Relaxed structures from a DFT study of these cases:
- a Si dangling bond (backed by three C) with added F near the interface of Al2O3 on 4H-SiC(0001)
- a Si dangling bond (backed by three C) near the interface of Al2O3 on 4H-SiC(0001)

They can include metastable forms and reference structures, such as a clean host or a free molecule. Learned potentials proposed many of the starting structures, and made any amorphous part.

A periodic cell (Al50C75FH3O81Si75), relaxed in r2SCAN:
285
Lattice="11.0974 0 0 -0.4268 11.0892 0 0.2194 0.2714 24.2736" pbc="T T T"
C 8.167 0.785 0.12
C 10.317 3.068 0.219
C 7.304 3.735 0.209
C 4.271 4.426 0.172
C 6.474 6.644 0.221
C 0.427 8.195 0.204
C 5.574 9.616 0.177
C 0.047 0.078 0.291
C 5.165 1.505 0.311
C 3.419 7.502 0.278
C 8.666 8.901 0.259
C 2.578 10.465 0.282
C 2.203 2.325 0.374
C 1.282 5.225 0.376
C 9.45 5.968 0.424
Si 6.474 0.253 0.8
Si 8.596 2.509 0.788
Si 5.598 3.259 0.838
Si 4.73 6.178 0.762
Si 6.881 8.388 0.788
Si 0.448 1.828 0.88
Si 7.721 5.438 0.899
Si 1.693 7.005 0.865
Si 3.913 9.196 0.899
Si 0.863 9.885 0.881
Si 8.989 10.671 0.853
Si 3.482 1.061 0.978
Si 2.628 4.044 0.998
Si 10.695 4.729 1.05
Si 9.904 7.687 0.985
C 6.461 0.287 2.721
C 8.592 2.512 2.723
C 5.595 3.259 2.746
C 4.728 6.215 2.704
C 6.898 8.428 2.711
C 3.465 1.049 2.823
C 0.483 1.794 2.776
C 2.61 4.016 2.845
C 7.724 5.461 2.786
C 1.742 6.958 2.773
C 9.873 7.696 2.84
C 3.882 9.194 2.774
C 0.906 9.915 2.773
C 9.015 10.657 2.752
C 10.709 4.731 2.881
Si 1.749 0.548 3.414
Si 9.861 1.293 3.391
Si 6.885 2.019 3.362
Si 3.906 2.78 3.431
Si 8.988 4.225 3.43
Si 6.011 4.987 3.385
Si 3.039 5.751 3.412
Si 8.152 7.194 3.405
Si 5.178 7.938 3.356
Si 2.179 8.682 3.409
Si 10.291 9.431 3.415
Si 7.308 10.152 3.374
Si 4.337 10.901 3.409
Si 0.903 3.502 3.457
Si 0.053 6.469 3.459
C 1.755 0.548 5.303
C 9.864 1.294 5.292
C 6.877 2.022 5.273
C 3.898 2.771 5.314
C 0.907 3.503 5.333
C 9.002 4.238 5.317
C 6.015 4.989 5.286
C 3.04 5.736 5.306
C 0.053 6.465 5.335
C 8.153 7.203 5.299
C 5.173 7.941 5.269
C 2.184 8.68 5.302
C 10.294 9.431 5.303
C 7.305 10.154 5.276
C 4.323 10.899 5.297
Si 6.456 0.297 5.912
Si 3.467 1.04 5.922
Si 0.476 1.776 5.933
Si 8.575 2.515 5.926
Si 5.609 3.264 5.919
Si 2.618 4.007 5.934
Si 10.715 4.736 5.944
Si 7.724 5.479 5.925
Si 4.747 6.224 5.924
Si 1.761 6.958 5.945
Si 9.862 7.703 5.929
Si 6.874 8.434 5.918
Si 3.895 9.172 5.921
Si 0.906 9.91 5.929
Si 9.007 10.656 5.916
C 6.447 0.295 7.799
C 3.468 1.042 7.804
C 0.482 1.774 7.817
C 8.572 2.517 7.816
C 5.613 3.268 7.807
C 2.619 4.004 7.819
C 10.717 4.735 7.827
C 7.736 5.486 7.808
C 4.749 6.224 7.815
C 1.76 6.949 7.83
C 9.864 7.705 7.808
C 6.871 8.435 7.808
C 3.89 9.174 7.817
C 0.91 9.902 7.813
C 9.005 10.657 7.801
Si 8.141 0.787 8.442
Si 5.179 1.539 8.426
Si 2.201 2.277 8.434
Si 10.282 3.003 8.433
Si 4.33 4.497 8.442
Si 9.44 5.986 8.45
Si 8.577 8.931 8.443
Si 10.721 11.125 8.426
Si 7.314 3.777 8.459
Si 1.331 5.224 8.461
Si 6.46 6.708 8.46
Si 3.466 7.449 8.459
Si 0.474 8.176 8.454
Si 5.597 9.661 8.461
Si 2.611 10.412 8.452
C 8.118 0.782 10.339
C 5.177 1.552 10.298
C 2.203 2.284 10.342
C 10.277 2.982 10.32
C 4.33 4.489 10.338
C 9.459 6.001 10.323
C 6.467 6.703 10.348
C 0.482 8.166 10.349
C 8.573 8.941 10.322
C 10.727 11.118 10.309
C 7.326 3.796 10.376
C 1.329 5.207 10.366
C 3.456 7.444 10.358
C 5.585 9.655 10.367
C 2.609 10.425 10.358
Si 0.487 1.759 10.82
Si 8.555 2.5 10.907
Si 5.623 3.267 10.928
Si 2.626 4.007 10.949
Si 8.996 10.659 10.919
Si 6.403 0.294 10.984
Si 3.49 1.066 10.96
Si 10.693 4.728 10.952
Si 7.788 5.541 11.042
Si 4.764 6.22 10.954
Si 1.75 6.923 10.972
Si 9.856 7.725 10.971
Si 6.873 8.424 11.003
Si 3.877 9.166 10.965
Si 0.907 9.885 10.957
F 0.571 1.665 12.427
H 4.731 6.191 12.445
O 10.582 4.654 12.534
O 6.175 0.345 12.613
O 3.629 1.162 12.637
O 8.439 2.445 12.567
O 5.607 3.199 12.6
O 2.772 4.022 12.63
O 1.824 6.875 12.636
O 9.742 7.904 12.623
O 6.907 8.287 12.602
O 3.752 9.26 12.616
O 0.88 9.693 12.602
O 9.082 10.748 12.552
O 8.01 5.701 12.675
Al 4.243 10.834 13.481
Al 4.008 2.912 13.565
Al 8.109 7.436 13.57
Al 9.339 4.148 13.677
Al 1.993 8.495 13.684
Al 10.153 9.454 13.704
Al 9.572 1.08 13.766
Al 6.904 2.374 13.762
Al 2.539 5.434 13.934
O 10.262 2.67 14.227
O 10.461 11.132 14.451
O 7.951 1.038 14.605
O 5.131 1.956 14.639
O 7.714 3.796 14.593
O 8.687 8.915 14.623
O 2.704 10.157 14.601
O 3.923 4.405 14.732
O 2.867 7.097 14.731
O 0.458 8.761 14.777
O 2.031 1.707 14.911
Al 1.088 11.085 14.877
O 1.247 4.574 14.962
O 9.739 5.296 15.046
Al 0.691 2.823 15.07
O 5.148 10.463 15.133
O 7.584 6.84 15.244
Al 7.912 5.158 15.735
Al 6.679 11.189 15.779
Al 0.117 5.52 15.977
Al 3.819 9.623 16.066
Al 8.134 8.394 16.227
Al 4.728 1.393 16.25
Al 4.429 4.41 16.42
Al 2.834 7.175 16.49
O 0.97 6.905 16.638
Al 0.366 8.631 16.605
O 0.587 10.68 16.621
O 10.97 2.403 16.664
O 6.22 4.4 16.761
O 4.528 8.009 16.823
O 6.389 1.391 16.894
O 2.31 8.894 16.853
O 7.358 10.023 16.903
O 3.469 11.13 17.027
O 4.045 2.791 17.14
O 9.695 8.47 17.154
O 8.866 5.066 17.316
O 3.243 5.546 17.268
Al 0.232 0.942 17.561
O 0.322 4.726 17.637
Al 6.842 2.958 17.688
O 7.286 7.451 17.723
Al 10.026 3.577 17.757
Al 1.921 10.452 17.859
O 8.52 2.624 18.081
Al 5.621 7.782 18.206
O 1.839 1.107 18.383
Al 1.86 5.185 18.407
Al 8.637 6.478 18.362
O 9.655 11.234 18.55
Al 3.269 2.128 18.581
O 0.575 9.074 18.621
Al 7.115 10.317 18.687
O 5.537 9.485 18.89
Al 9.894 9.076 18.98
O 2.364 3.57 19.198
O 10.608 2.642 19.256
Al 9.142 1.471 19.403
O 6.156 3.462 19.356
O 9.818 7.24 19.421
O 2.69 10.006 19.356
O 4.593 1.194 19.475
O 5.354 6.46 19.515
O 7.359 0.816 19.558
O 8.181 9.303 19.613
O 1.685 6.446 19.681
Al 4.303 10.476 19.671
O 8.13 5.508 19.768
Al 1.777 8.424 19.832
Al 6.469 5.116 19.942
Al 1.002 2.845 20.112
Al 5.919 2.047 20.45
O 3.378 8.132 20.604
Al 9.431 6.286 20.923
O 10.202 9.699 20.949
O 1.511 1.372 21.039
Al 4.422 6.893 21.059
O 9.612 1.159 21.203
O 0.679 4.187 21.19
Al 1.504 5.818 21.427
Al 8.512 9.186 21.409
O 4.512 10.331 21.436
Al 11.152 0.263 21.485
O 1.364 9.093 21.52
O 4.421 2.558 21.602
O 3.419 5.472 21.6
O 11.019 6.847 21.735
O 8.28 7.396 21.712
O 7.202 2.34 21.791
O 6.441 5.145 21.782
O 5.726 7.88 21.853
O 9.248 4.69 22.016
Al 3.023 9.335 22.038
O 7.266 10.36 21.969
Al 2.98 1.444 22.121
Al 8.256 0.942 22.381
Al 7.655 3.956 22.517
Al -0.009 8.526 22.526
Al 5.75 9.599 22.485
Al 3.937 4.065 22.613
Al 6.881 6.785 22.567
Al 10.843 4.203 22.734
O 2.753 10.963 23.031
O 0.387 0.35 23.14
O 3.516 8.043 23.123
O 9.362 9.148 23.118
O 2.599 2.82 23.173
O 1.226 5.259 23.22
H 5.358 1.768 23.49
H 9.722 6.287 23.61

A periodic cell (Al50C75FH3O81Si75), relaxed in HSE06:
285
Lattice="11.0974 0 0 -0.4268 11.0892 0 0.2194 0.2714 24.2736" pbc="T T T"
C 8.168 0.788 0.126
C 10.317 3.074 0.226
C 7.305 3.738 0.217
C 4.274 4.43 0.182
C 6.477 6.647 0.229
C 0.427 8.2 0.209
C 5.577 9.618 0.187
C 0.048 0.081 0.289
C 5.166 1.51 0.321
C 3.421 7.509 0.281
C 8.669 8.903 0.256
C 2.579 10.472 0.274
C 2.207 2.329 0.373
C 1.282 5.229 0.37
C 9.452 5.97 0.431
Si 6.476 0.256 0.809
Si 8.598 2.512 0.795
Si 5.6 3.262 0.849
Si 4.731 6.184 0.772
Si 6.885 8.392 0.797
Si 0.451 1.832 0.883
Si 7.723 5.441 0.907
Si 1.694 7.008 0.87
Si 3.912 9.203 0.907
Si 0.866 9.891 0.886
Si 8.992 10.672 0.859
Si 3.482 1.064 0.987
Si 2.627 4.048 1.004
Si 9.905 7.692 0.991
Si 10.699 4.733 1.058
C 6.463 0.29 2.727
C 8.594 2.515 2.726
C 4.73 6.219 2.708
C 6.9 8.431 2.716
C 3.467 1.052 2.83
C 0.485 1.797 2.778
C 5.598 3.263 2.753
C 2.612 4.019 2.849
C 7.727 5.464 2.792
C 1.744 6.961 2.776
C 9.876 7.7 2.845
C 3.884 9.199 2.78
C 0.909 9.918 2.777
C 9.017 10.661 2.756
C 10.712 4.735 2.887
Si 1.75 0.551 3.417
Si 9.863 1.296 3.393
Si 6.887 2.022 3.365
Si 3.908 2.784 3.435
Si 8.991 4.228 3.433
Si 6.012 4.991 3.389
Si 3.041 5.754 3.415
Si 8.155 7.198 3.408
Si 5.18 7.942 3.359
Si 2.182 8.685 3.411
Si 10.294 9.435 3.417
Si 7.311 10.155 3.377
Si 4.339 10.905 3.414
Si 0.905 3.505 3.46
Si 0.055 6.473 3.462
C 1.757 0.551 5.305
C 9.867 1.297 5.293
C 6.88 2.026 5.273
C 3.9 2.774 5.316
C 0.91 3.506 5.334
C 9.004 4.24 5.318
C 6.018 4.993 5.287
C 3.042 5.74 5.307
C 0.056 6.468 5.336
C 8.156 7.206 5.299
C 5.175 7.945 5.269
C 2.187 8.682 5.303
C 10.297 9.434 5.304
C 7.307 10.157 5.276
C 4.325 10.902 5.299
Si 6.459 0.3 5.911
Si 3.47 1.044 5.92
Si 0.478 1.779 5.932
Si 8.578 2.518 5.925
Si 5.612 3.267 5.917
Si 2.62 4.011 5.933
Si 10.718 4.739 5.942
Si 7.727 5.483 5.923
Si 4.75 6.228 5.923
Si 1.763 6.961 5.944
Si 9.864 7.707 5.927
Si 6.876 8.438 5.916
Si 3.898 9.175 5.92
Si 0.909 9.913 5.928
Si 9.009 10.66 5.914
C 6.45 0.297 7.796
C 3.471 1.045 7.801
C 0.485 1.777 7.816
C 8.574 2.519 7.813
C 5.617 3.271 7.804
C 2.621 4.008 7.817
C 10.72 4.738 7.824
C 7.739 5.489 7.804
C 4.752 6.228 7.811
C 1.762 6.952 7.827
C 9.867 7.709 7.804
C 6.874 8.439 7.803
C 3.892 9.177 7.814
C 0.913 9.904 7.81
C 9.007 10.66 7.798
Si 8.143 0.79 8.438
Si 5.182 1.542 8.42
Si 2.205 2.281 8.43
Si 10.284 3.006 8.427
Si 4.334 4.5 8.436
Si 9.443 5.99 8.444
Si 0.476 8.179 8.449
Si 8.579 8.934 8.436
Si 2.614 10.416 8.448
Si 10.724 11.127 8.42
Si 7.318 3.78 8.454
Si 1.333 5.226 8.458
Si 6.463 6.713 8.452
Si 3.468 7.453 8.453
Si 5.599 9.664 8.456
C 8.12 0.784 10.334
C 5.181 1.556 10.291
C 2.208 2.288 10.336
C 10.279 2.984 10.31
C 4.335 4.492 10.329
C 9.462 6.004 10.315
C 6.47 6.707 10.335
C 3.458 7.447 10.349
C 0.484 8.168 10.342
C 8.575 8.943 10.313
C 10.73 11.119 10.301
C 7.332 3.802 10.37
C 1.33 5.209 10.364
C 5.587 9.657 10.359
C 2.612 10.43 10.353
Si 0.49 1.761 10.808
Si 8.559 2.503 10.9
Si 5.63 3.27 10.915
Si 2.632 4.011 10.941
Si 10.69 4.727 10.943
Si 4.768 6.225 10.939
Si 0.91 9.885 10.95
Si 8.999 10.662 10.907
Si 6.403 0.295 10.976
Si 3.495 1.071 10.954
Si 7.79 5.549 11.033
Si 1.754 6.926 10.965
Si 9.858 7.729 10.961
Si 6.876 8.426 10.992
Si 3.879 9.17 10.954
F 0.569 1.668 12.41
H 4.738 6.198 12.429
O 10.566 4.642 12.522
O 9.087 10.746 12.539
O 6.169 0.341 12.601
O 3.638 1.173 12.63
O 8.447 2.444 12.56
O 5.623 3.199 12.587
O 2.791 4.027 12.62
O 1.831 6.88 12.626
O 9.744 7.908 12.611
O 6.91 8.291 12.588
O 3.751 9.265 12.604
O 0.883 9.688 12.592
O 8 5.722 12.659
Al 4.037 2.922 13.545
Al 4.239 10.836 13.471
Al 8.107 7.433 13.554
Al 9.354 4.115 13.678
Al 2.002 8.494 13.671
Al 10.15 9.448 13.69
Al 9.571 1.063 13.76
Al 6.912 2.374 13.755
Al 2.545 5.419 13.934
O 10.268 2.643 14.228
O 10.447 11.113 14.449
O 7.947 1.033 14.595
O 5.141 1.967 14.633
O 7.725 3.794 14.581
O 8.691 8.903 14.613
O 2.711 10.141 14.594
O 3.928 4.397 14.727
O 2.866 7.083 14.722
O 0.471 8.788 14.771
O 2.009 1.656 14.93
Al 1.071 11.037 14.882
O 1.255 4.545 14.957
O 9.755 5.259 15.049
Al 0.693 2.789 15.076
O 5.135 10.484 15.138
O 7.61 6.83 15.238
Al 7.944 5.151 15.723
Al 6.677 11.192 15.777
Al 0.132 5.492 15.976
Al 3.81 9.621 16.063
Al 4.73 1.377 16.236
Al 8.144 8.387 16.22
Al 4.431 4.389 16.416
Al 2.831 7.164 16.48
O 0.965 6.896 16.613
Al 0.368 8.624 16.599
O 0.576 10.66 16.634
O 10.969 2.392 16.672
O 6.216 4.379 16.761
O 4.521 8.011 16.822
O 2.303 8.882 16.845
O 6.39 1.388 16.89
O 7.358 10.02 16.893
O 3.463 11.123 17.028
O 4.041 2.771 17.134
O 9.7 8.464 17.153
O 8.873 5.065 17.317
O 3.241 5.535 17.261
Al 0.233 0.932 17.568
O 0.332 4.716 17.636
Al 6.843 2.951 17.692
O 7.287 7.451 17.715
Al 10.032 3.569 17.763
Al 1.918 10.434 17.862
O 8.522 2.626 18.089
Al 5.622 7.784 18.2
O 1.838 1.084 18.393
Al 1.87 5.166 18.411
Al 8.633 6.476 18.36
Al 3.268 2.105 18.574
O 0.578 9.06 18.633
O 9.652 11.232 18.551
Al 7.124 10.314 18.681
O 5.546 9.482 18.89
Al 9.895 9.063 18.978
O 2.363 3.549 19.198
O 10.611 2.637 19.263
O 2.703 9.978 19.347
Al 9.144 1.464 19.405
O 6.158 3.461 19.362
O 9.812 7.236 19.42
O 4.593 1.186 19.485
O 5.357 6.46 19.514
O 7.365 0.811 19.552
O 8.191 9.307 19.615
O 1.693 6.428 19.683
Al 4.308 10.466 19.675
O 8.128 5.512 19.768
Al 1.777 8.415 19.844
Al 6.471 5.117 19.947
Al 1.003 2.838 20.123
Al 5.914 2.049 20.454
O 3.368 8.115 20.626
Al 9.426 6.291 20.925
O 10.204 9.693 20.97
O 1.51 1.37 21.057
Al 4.427 6.884 21.06
O 9.609 1.149 21.208
O 0.683 4.179 21.204
Al 1.506 5.811 21.429
Al 8.512 9.188 21.414
O 4.506 10.317 21.44
Al 11.147 0.26 21.5
O 1.366 9.093 21.527
O 4.418 2.552 21.614
O 3.423 5.467 21.61
O 11.021 6.844 21.733
O 8.277 7.399 21.714
O 7.202 2.339 21.792
O 6.444 5.145 21.784
O 5.724 7.87 21.859
O 9.245 4.697 22.019
Al 3.023 9.326 22.048
O 7.259 10.355 21.974
Al 2.982 1.442 22.135
Al 8.251 0.938 22.384
Al 7.656 3.956 22.522
Al -0.014 8.53 22.529
Al 5.744 9.588 22.495
Al 3.941 4.062 22.625
Al 6.884 6.782 22.573
Al 10.839 4.221 22.743
O 2.758 10.963 23.048
O 3.534 8.06 23.147
O 9.351 9.139 23.133
O 0.38 0.334 23.151
O 2.61 2.814 23.193
O 1.225 5.268 23.231
H 5.36 1.777 23.502
H 9.723 6.29 23.616

A periodic cell (Al50C75FH4O81Si75, charge -1), relaxed in r2SCAN:
286
Lattice="11.0974 0 0 -0.4268 11.0892 0 0.2194 0.2714 24.2736" pbc="T T T"
C 8.166 0.784 0.116
C 10.313 3.061 0.216
C 7.302 3.729 0.209
C 4.272 4.422 0.174
C 6.479 6.642 0.217
C 3.43 7.496 0.243
C 0.431 8.187 0.2
C 8.671 8.905 0.232
C 5.576 9.617 0.167
C 0.044 0.085 0.27
C 5.164 1.502 0.309
C 2.58 10.462 0.259
C 2.201 2.32 0.377
C 1.282 5.211 0.352
C 9.448 5.952 0.399
Si 6.475 0.251 0.803
Si 8.596 2.505 0.793
Si 5.597 3.253 0.843
Si 4.735 6.175 0.763
Si 1.711 6.984 0.835
Si 6.883 8.391 0.782
Si 0.445 1.826 0.888
Si 7.723 5.431 0.9
Si 3.913 9.191 0.893
Si 0.865 9.9 0.855
Si 8.993 10.669 0.853
Si 3.482 1.054 0.978
Si 2.625 4.038 1.004
Si 10.696 4.726 1.05
Si 9.886 7.675 0.961
C 6.46 0.285 2.723
C 8.59 2.509 2.726
C 5.596 3.253 2.749
C 4.747 6.206 2.703
C 1.806 6.889 2.695
C 6.882 8.431 2.707
C 0.926 9.992 2.703
C 9.011 10.658 2.748
C 3.477 1.049 2.823
C 0.478 1.805 2.781
C 2.616 3.993 2.848
C 7.719 5.445 2.785
C 9.786 7.67 2.776
C 3.882 9.19 2.764
C 10.709 4.728 2.877
Si 1.751 0.562 3.397
Si 9.859 1.286 3.393
Si 6.886 2.014 3.364
Si 3.911 2.769 3.433
Si 8.996 4.223 3.431
Si 6.016 4.977 3.385
Si 3.055 5.731 3.393
Si 8.128 7.186 3.387
Si 5.17 7.941 3.353
Si 2.155 8.671 3.407
Si 10.305 9.41 3.413
Si 7.313 10.151 3.373
Si 4.336 10.888 3.408
Si 0.896 3.507 3.461
Si 0.058 6.493 3.456
F 0.5 8.19 4.058
C 1.757 0.547 5.301
C 9.858 1.3 5.301
C 6.877 2.021 5.279
C 3.9 2.765 5.32
C 0.908 3.489 5.341
C 8.997 4.23 5.324
C 6.017 4.984 5.289
C 3.047 5.726 5.302
C 8.149 7.198 5.295
C 5.185 7.938 5.274
C 10.245 9.475 5.35
C 7.297 10.157 5.284
C 4.33 10.902 5.304
C 0.039 6.395 5.378
C 2.263 8.698 5.356
Si 6.454 0.299 5.915
Si 3.465 1.035 5.923
Si 0.476 1.767 5.935
Si 8.572 2.515 5.929
Si 5.609 3.26 5.92
Si 2.617 4.001 5.934
Si 7.726 5.478 5.923
Si 4.749 6.222 5.92
Si 9.858 7.697 5.936
Si 6.881 8.431 5.917
Si 0.912 9.911 5.941
Si 8.987 10.674 5.945
Si 10.71 4.705 5.971
Si 1.769 6.951 5.954
Si 3.931 9.178 5.952
C 6.447 0.295 7.811
C 3.465 1.039 7.815
C 0.48 1.768 7.829
C 8.571 2.515 7.828
C 5.612 3.265 7.813
C 2.617 3.997 7.827
C 7.736 5.484 7.813
C 4.752 6.221 7.82
C 1.766 6.942 7.846
C 9.863 7.701 7.822
C 6.875 8.434 7.818
C 3.909 9.176 7.85
C 0.912 9.903 7.834
C 8.997 10.665 7.834
C 10.715 4.716 7.855
Si 5.177 1.536 8.431
Si 2.192 2.27 8.449
Si 4.328 4.494 8.443
Si 10.722 11.128 8.447
Si 8.136 0.79 8.457
Si 10.283 2.99 8.455
Si 7.313 3.775 8.46
Si 1.331 5.217 8.467
Si 9.441 5.979 8.455
Si 6.462 6.707 8.462
Si 3.471 7.448 8.466
Si 0.477 8.172 8.457
Si 8.579 8.93 8.452
Si 5.607 9.662 8.479
Si 2.616 10.408 8.462
C 5.177 1.55 10.308
C 10.271 2.979 10.341
C 4.328 4.486 10.344
C 9.457 5.997 10.331
C 8.574 8.935 10.335
C 10.727 11.114 10.335
C 8.116 0.783 10.355
C 2.199 2.277 10.365
C 7.322 3.796 10.381
C 1.331 5.202 10.376
C 6.468 6.701 10.357
C 3.46 7.441 10.37
C 0.485 8.16 10.359
C 5.592 9.655 10.391
C 2.612 10.422 10.373
Si 0.478 1.757 10.918
Si 8.552 2.502 10.91
Si 5.621 3.266 10.93
Si 8.996 10.655 10.921
Si 6.405 0.297 10.996
Si 3.488 1.065 10.966
Si 2.625 4 10.954
Si 10.694 4.724 10.954
Si 7.789 5.536 11.045
Si 4.765 6.216 10.959
Si 1.753 6.916 10.976
Si 9.859 7.719 10.972
Si 6.877 8.42 11.015
Si 3.88 9.163 10.973
Si 0.907 9.88 10.962
H 0.518 1.708 12.394
O 10.592 4.675 12.54
H 4.731 6.182 12.452
O 6.18 0.359 12.631
O 3.63 1.157 12.648
O 8.426 2.45 12.574
O 5.606 3.199 12.605
O 2.773 4.018 12.639
O 1.833 6.87 12.645
O 9.75 7.896 12.631
O 6.912 8.277 12.616
O 3.753 9.256 12.63
O 0.886 9.687 12.612
O 9.07 10.738 12.559
O 8.015 5.688 12.684
Al 4.245 10.836 13.487
Al 4.01 2.91 13.567
Al 8.123 7.428 13.57
Al 9.343 4.131 13.656
Al 2.008 8.496 13.683
Al 10.167 9.445 13.699
Al 9.564 1.061 13.756
Al 6.901 2.365 13.757
Al 2.551 5.44 13.927
O 10.319 2.64 14.132
O 10.484 11.138 14.416
O 7.962 1.036 14.616
O 5.134 1.957 14.645
O 7.731 3.775 14.604
O 8.7 8.916 14.627
O 2.713 10.16 14.611
O 3.934 4.409 14.733
O 2.878 7.102 14.736
O 0.469 8.766 14.787
O 2.034 1.707 14.879
Al 1.097 11.08 14.876
Al 0.701 2.826 15.047
O 1.263 4.574 14.96
O 9.757 5.248 15.052
O 5.154 10.465 15.141
O 7.615 6.828 15.245
Al 7.934 5.145 15.735
Al 6.684 11.188 15.785
Al 0.132 5.511 15.979
Al 3.825 9.625 16.073
Al 8.14 8.391 16.228
Al 4.737 1.394 16.255
Al 4.44 4.414 16.419
Al 2.84 7.177 16.493
O 10.949 2.409 16.622
O 0.976 6.903 16.637
Al 0.368 8.63 16.614
O 0.585 10.697 16.618
O 6.229 4.398 16.763
O 4.531 8.009 16.826
O 6.397 1.393 16.896
O 2.315 8.899 16.86
O 7.363 10.019 16.9
O 3.471 11.134 17.029
O 4.051 2.794 17.138
O 9.696 8.463 17.157
O 8.885 5.079 17.319
O 3.251 5.548 17.269
Al 0.225 0.968 17.561
O 0.341 4.716 17.634
Al 6.841 2.959 17.699
Al 10.031 3.583 17.744
O 7.281 7.451 17.718
Al 1.915 10.464 17.858
O 8.522 2.641 18.084
Al 5.618 7.78 18.217
O 1.842 1.128 18.363
Al 1.873 5.186 18.412
Al 8.639 6.491 18.363
O 9.644 11.23 18.524
Al 3.279 2.135 18.582
O 0.579 9.072 18.607
Al 7.115 10.314 18.684
O 5.531 9.492 18.875
Al 9.897 9.088 18.988
O 10.636 2.608 19.207
O 2.377 3.576 19.199
Al 9.138 1.466 19.39
O 6.152 3.468 19.359
O 9.825 7.242 19.423
O 2.671 10.038 19.368
O 7.364 0.815 19.538
O 4.599 1.199 19.468
O 5.348 6.464 19.523
O 8.174 9.291 19.605
O 1.687 6.447 19.681
Al 4.299 10.477 19.669
O 8.124 5.517 19.762
Al 1.778 8.424 19.827
Al 6.465 5.125 19.951
Al 1.008 2.841 20.096
Al 5.906 2.057 20.46
O 3.398 8.153 20.564
Al 9.432 6.281 20.924
O 10.205 9.725 20.898
O 1.516 1.371 21.017
Al 4.417 6.913 21.086
O 9.607 1.176 21.183
O 0.658 4.179 21.164
Al 1.496 5.804 21.426
Al 8.525 9.191 21.401
O 4.528 10.337 21.424
Al 11.144 0.273 21.472
O 1.365 9.064 21.517
O 4.411 2.567 21.593
O 3.414 5.478 21.6
O 11.021 6.835 21.732
O 8.294 7.398 21.715
O 7.196 2.339 21.785
O 6.446 5.15 21.783
O 5.753 7.89 21.834
O 9.244 4.677 22.001
Al 3.029 9.345 22.023
O 7.276 10.366 21.954
Al 2.971 1.448 22.117
Al 8.261 0.947 22.382
Al 7.652 3.954 22.523
Al 0.009 8.496 22.548
Al 5.762 9.604 22.482
Al 3.926 4.069 22.622
Al 6.892 6.79 22.569
Al 10.836 4.181 22.73
O 2.754 10.964 23
O 0.368 0.416 23.119
O 3.554 8.037 23.078
O 9.385 9.174 23.085
O 2.595 2.816 23.171
O 1.226 5.222 23.199
H 5.361 1.765 23.489
H 9.712 6.241 23.585
